Relaxed structures from a DFT study of the aqueous cleavage of the Ga-O bond of [Ga(H2O)5-OH2]³⁺ by water; 3 further explicit waters, water exchange

They can include metastable forms and fragments. Learned potentials proposed many of the starting structures.

The reactants' complex (1 Ga, 20 H and 10 O atoms, charge +3, singlet), relaxed in B3LYP-D4 in a continuum of water:
31
pbc="F F F"
O -1.961 0.239 -0.237
Ga 0 0.026 0.022
O 1.966 -0.204 0.262
O -0.138 -1.966 -0.221
O -0.185 -0.175 2.015
O 0.093 1.999 0.386
O 0.247 0.338 -1.952
O 2.58 2.199 1.347
O -2.684 0.738 2.319
O -2.629 -2.213 -1.144
O 2.723 -0.591 -2.298
H -2.423 0.471 0.611
H -2.4 -0.576 -0.597
H 2.391 0.586 0.687
H 2.445 -0.378 -0.59
H 0.572 -2.37 -0.749
H -1.006 -2.257 -0.616
H -0.031 -1.076 2.346
H -1.077 0.114 2.35
H -0.078 2.562 -0.388
H 0.973 2.279 0.762
H 1.116 -0.007 -2.3
H -0.456 -0.017 -2.522
H 2.713 2.292 2.304
H 3.239 2.778 0.931
H -3.38 0.218 2.752
H -2.813 1.653 2.619
H -3.275 -2.763 -0.67
H -2.802 -2.358 -2.088
H 3.404 -0.043 -2.722
H 2.875 -1.495 -2.621

The products' complex (1 Ga, 20 H and 10 O atoms, charge +3, singlet), relaxed in B3LYP-D4 in a continuum of water:
31
pbc="F F F"
O -0.722 -0.573 1.45
Ga 0.243 0.375 -0.023
O 1.911 -0.526 0.627
O -0.235 -1.162 -1.216
O -1.433 1.257 -0.692
O 1.182 1.355 -1.503
O 0.068 0.935 3.558
O 1.644 -2.956 -0.424
O 0.272 0.008 -3.618
O -3.281 -0.09 0.68
O 0.743 1.911 1.17
H -0.524 -0.185 2.341
H -1.706 -0.54 1.333
H 2.747 -0.075 0.418
H 1.994 -1.47 0.311
H -0.149 -0.93 -2.176
H 0.335 -1.958 -1.059
H -2.26 0.888 -0.272
H -1.468 2.224 -0.603
H 0.967 0.981 -2.403
H 2.151 1.401 -1.433
H -0.592 1.373 4.121
H 0.774 0.645 4.159
H 1.434 -3.712 0.149
H 2.29 -3.288 -1.069
H -0.449 0.402 -4.137
H 0.873 -0.395 -4.266
H -3.808 -0.767 0.223
H -3.896 0.359 1.282
H 0.353 2.772 0.94
H 0.542 1.74 2.132

A reactant or product on its own (1 Ga, 12 H and 6 O atoms, charge +3, singlet), relaxed in B3LYP-D4 in a continuum of water:
19
pbc="F F F"
O -1.65 -1.021 0.453
Ga -0.033 0.054 -0.005
O 0.233 0.543 1.908
O -0.314 -0.417 -1.923
O 1.148 -1.532 0.274
O 1.542 1.181 -0.476
O -1.208 1.639 -0.286
H -1.689 -1.411 1.344
H -1.913 -1.715 -0.178
H -0.462 1.081 2.328
H 0.451 -0.179 2.525
H -0.51 0.317 -2.533
H 0.364 -0.972 -2.349
H 1.97 -1.577 -0.247
H 0.731 -2.411 0.231
H 2.219 1.308 0.214
H 2.011 0.963 -1.301
H -0.816 2.518 -0.137
H -2.076 1.631 0.156
